Relaxed structures from a DFT study of O2 adsorbed on Si/Ti-terminated Ti5Si3(0001)

They can include metastable forms and reference structures, such as a clean host or a free molecule. Learned potentials proposed many of the starting structures, and made any amorphous part.

A slab (O2Si36Ti54, net moment 1.4 μB), relaxed in rev-vdW-DF2 with the first 48 atoms held:
92
Lattice="12.894 0 0 -6.447 11.1665 0 0 0 22.5" pbc="T T F"
Si 6.447 0.807 6
Si 2.525 1.458 6
Si 10.369 1.458 6
Ti 0 1.858 6
Ti 4.838 2.793 6
Ti 8.056 2.793 6
Si 0 4.529 6
Si 3.922 5.18 6
Si 8.972 5.18 6
Ti 6.447 5.58 6
Ti -1.609 6.515 6
Ti 1.609 6.515 6
Si 6.447 8.251 6
Si -2.525 8.902 6
Si 2.525 8.902 6
Ti 0 9.303 6
Ti -4.838 10.237 6
Ti 4.838 10.237 6
Ti 4.298 0 7.276
Ti 8.596 0 7.276
Ti -2.149 3.722 7.276
Ti 2.149 3.722 7.276
Ti -4.298 7.444 7.276
Ti 4.298 7.444 7.276
Ti 1.609 0.929 8.552
Ti 11.285 0.929 8.552
Ti 6.447 1.864 8.552
Si 3.922 2.264 8.552
Si 8.972 2.264 8.552
Si 0 2.915 8.552
Ti 4.838 4.651 8.552
Ti 8.056 4.651 8.552
Ti 0 5.586 8.552
Si -2.525 5.987 8.552
Si 2.525 5.987 8.552
Si 6.447 6.637 8.552
Ti -1.609 8.373 8.552
Ti 1.609 8.373 8.552
Ti 6.447 9.308 8.552
Si -3.922 9.709 8.552
Si 3.922 9.709 8.552
Si 0 10.36 8.552
Ti 4.298 0 9.829
Ti 8.596 0 9.829
Ti -2.149 3.722 9.829
Ti 2.149 3.722 9.829
Ti -4.298 7.444 9.829
Ti 4.298 7.444 9.829
Ti -1.589 6.51 11.033
Ti 0.011 9.256 11.049
Si 6.439 0.738 11.14
Si 2.571 1.478 11.104
Si 10.353 1.483 11.068
Ti 0.011 1.824 11.075
Ti 4.878 2.811 11.091
Ti 8.021 2.792 11.072
Si 0.003 4.492 11.093
Si 3.885 5.199 11.097
Si 8.993 5.189 11.11
Ti 6.435 5.561 11.074
Ti 1.579 6.536 11.061
Si 6.439 8.23 11.081
Si -2.546 8.914 11.119
Si 2.562 8.919 11.085
Ti -4.843 10.249 11.11
Ti 4.871 10.263 11.084
Ti 8.676 0.018 12.502
Ti 2.145 3.709 12.535
Ti 10.741 3.713 12.527
Ti 8.565 7.447 12.497
Ti 4.283 7.46 12.535
Ti -2.196 11.137 12.619
Ti 1.528 0.961 13.445
Ti 7.981 4.61 13.446
Ti 11.272 0.952 13.46
Ti 6.433 1.871 13.484
Ti 4.817 4.643 13.476
Ti -0.04 5.622 13.498
Ti 1.647 8.388 13.474
Ti 6.38 9.278 13.476
Si 0.1 10.392 13.507
Si -2.603 5.966 13.565
Si 2.479 5.986 13.63
Ti -1.677 8.406 13.589
Si 3.917 2.277 13.681
Si 8.932 2.282 13.682
Si -0.018 2.921 13.671
Si 6.427 6.594 13.668
Si 3.938 9.732 13.698
Si -4.146 9.661 13.756
O -2.564 9.941 14.351
O -1.154 6.808 14.541

A slab (O2Si36Ti54, net moment 1.4 μB), relaxed in rev-vdW-DF2 with the first 48 atoms held:
92
Lattice="12.894 0 0 -6.447 11.1665 0 0 0 22.5" pbc="T T F"
Si 6.447 0.807 6
Si 2.525 1.458 6
Si 10.369 1.458 6
Ti 0 1.858 6
Ti 4.838 2.793 6
Ti 8.056 2.793 6
Si 0 4.529 6
Si 3.922 5.18 6
Si 8.972 5.18 6
Ti 6.447 5.58 6
Ti -1.609 6.515 6
Ti 1.609 6.515 6
Si 6.447 8.251 6
Si -2.525 8.902 6
Si 2.525 8.902 6
Ti 0 9.303 6
Ti -4.838 10.237 6
Ti 4.838 10.237 6
Ti 4.298 0 7.276
Ti 8.596 0 7.276
Ti -2.149 3.722 7.276
Ti 2.149 3.722 7.276
Ti -4.298 7.444 7.276
Ti 4.298 7.444 7.276
Ti 1.609 0.929 8.552
Ti 11.285 0.929 8.552
Ti 6.447 1.864 8.552
Si 3.922 2.264 8.552
Si 8.972 2.264 8.552
Si 0 2.915 8.552
Ti 4.838 4.651 8.552
Ti 8.056 4.651 8.552
Ti 0 5.586 8.552
Si -2.525 5.987 8.552
Si 2.525 5.987 8.552
Si 6.447 6.637 8.552
Ti -1.609 8.373 8.552
Ti 1.609 8.373 8.552
Ti 6.447 9.308 8.552
Si -3.922 9.709 8.552
Si 3.922 9.709 8.552
Si 0 10.36 8.552
Ti 4.298 0 9.829
Ti 8.596 0 9.829
Ti -2.149 3.722 9.829
Ti 2.149 3.722 9.829
Ti -4.298 7.444 9.829
Ti 4.298 7.444 9.829
Ti -1.59 6.51 11.035
Ti 0.011 9.255 11.049
Si 6.439 0.737 11.141
Si 2.571 1.478 11.104
Si 10.353 1.483 11.068
Ti 0.012 1.824 11.075
Ti 4.878 2.811 11.091
Ti 8.021 2.792 11.072
Si 0.003 4.492 11.093
Si 3.884 5.199 11.098
Si 8.992 5.189 11.109
Ti 6.435 5.561 11.074
Ti 1.579 6.536 11.061
Si 6.44 8.23 11.081
Si -2.545 8.914 11.119
Si 2.562 8.919 11.085
Ti -4.843 10.249 11.11
Ti 4.871 10.263 11.084
Ti 8.677 0.018 12.502
Ti 2.144 3.709 12.535
Ti 10.741 3.715 12.527
Ti 8.566 7.446 12.498
Ti 4.283 7.46 12.536
Ti -2.196 11.137 12.62
Ti 1.526 0.96 13.444
Ti 7.981 4.609 13.445
Ti 11.272 0.953 13.461
Ti 6.433 1.871 13.485
Ti 4.818 4.643 13.476
Ti -0.04 5.622 13.498
Ti 1.648 8.389 13.475
Ti 6.381 9.277 13.477
Si 0.1 10.393 13.506
Si -2.603 5.966 13.571
Si 2.479 5.986 13.63
Ti -1.676 8.405 13.589
Si 3.917 2.277 13.681
Si 8.933 2.282 13.682
Si -0.019 2.921 13.67
Si 6.427 6.593 13.668
Si 3.939 9.732 13.699
Si -4.144 9.66 13.755
O -2.563 9.941 14.352
O -1.154 6.807 14.541

A slab (O2Si36Ti54, net moment 1.5 μB), relaxed in rev-vdW-DF2 with the first 48 atoms held:
92
Lattice="12.894 0 0 -6.447 11.1665 0 0 0 22.5" pbc="T T F"
Si 6.447 0.807 6
Si 2.525 1.458 6
Si 10.369 1.458 6
Ti 0 1.858 6
Ti 4.838 2.793 6
Ti 8.056 2.793 6
Si 0 4.529 6
Si 3.922 5.18 6
Si 8.972 5.18 6
Ti 6.447 5.58 6
Ti -1.609 6.515 6
Ti 1.609 6.515 6
Si 6.447 8.251 6
Si -2.525 8.902 6
Si 2.525 8.902 6
Ti 0 9.303 6
Ti -4.838 10.237 6
Ti 4.838 10.237 6
Ti 4.298 0 7.276
Ti 8.596 0 7.276
Ti -2.149 3.722 7.276
Ti 2.149 3.722 7.276
Ti -4.298 7.444 7.276
Ti 4.298 7.444 7.276
Ti 1.609 0.929 8.552
Ti 11.285 0.929 8.552
Ti 6.447 1.864 8.552
Si 3.922 2.264 8.552
Si 8.972 2.264 8.552
Si 0 2.915 8.552
Ti 4.838 4.651 8.552
Ti 8.056 4.651 8.552
Ti 0 5.586 8.552
Si -2.525 5.987 8.552
Si 2.525 5.987 8.552
Si 6.447 6.637 8.552
Ti -1.609 8.373 8.552
Ti 1.609 8.373 8.552
Ti 6.447 9.308 8.552
Si -3.922 9.709 8.552
Si 3.922 9.709 8.552
Si 0 10.36 8.552
Ti 4.298 0 9.829
Ti 8.596 0 9.829
Ti -2.149 3.722 9.829
Ti 2.149 3.722 9.829
Ti -4.298 7.444 9.829
Ti 4.298 7.444 9.829
Ti -1.556 6.546 11.046
Si 6.443 0.763 11.091
Si 2.552 1.473 11.095
Si 10.322 1.499 11.142
Ti -0.005 1.836 11.068
Ti 4.866 2.81 11.082
Ti 8.008 2.791 11.052
Si -0.002 4.504 11.099
Si 3.881 5.199 11.09
Si 8.97 5.178 11.103
Ti 6.421 5.54 11.053
Ti 1.58 6.538 11.071
Si 6.459 8.19 11.143
Si -2.548 8.913 11.099
Si 2.557 8.92 11.081
Ti 0.005 9.266 11.072
Ti -4.859 10.245 11.068
Ti 4.878 10.261 11.091
Ti 4.306 0.006 12.539
Ti 2.157 3.725 12.539
Ti 4.266 7.454 12.531
Ti 2.14 11.133 12.53
Ti -2.162 3.887 12.553
Ti -4.162 7.35 12.553
Ti 1.588 0.916 13.457
Ti 11.276 0.946 13.502
Ti 6.455 1.839 13.469
Ti 4.82 4.67 13.467
Ti -0.031 5.615 13.465
Ti -1.599 8.331 13.464
Ti 1.645 8.394 13.477
Ti 6.458 9.291 13.503
Si 8.993 2.257 13.551
Si -0.018 2.903 13.632
Si 6.452 6.658 13.552
Si -3.941 9.699 13.631
Si 3.953 2.282 13.67
Ti 8.051 4.648 13.723
Si 2.481 6.002 13.673
Si 3.974 9.739 13.689
Si -0.009 10.313 13.674
Si -2.488 6.007 14.135
O 8.61 4.972 15.447
O -3.059 5.679 15.765
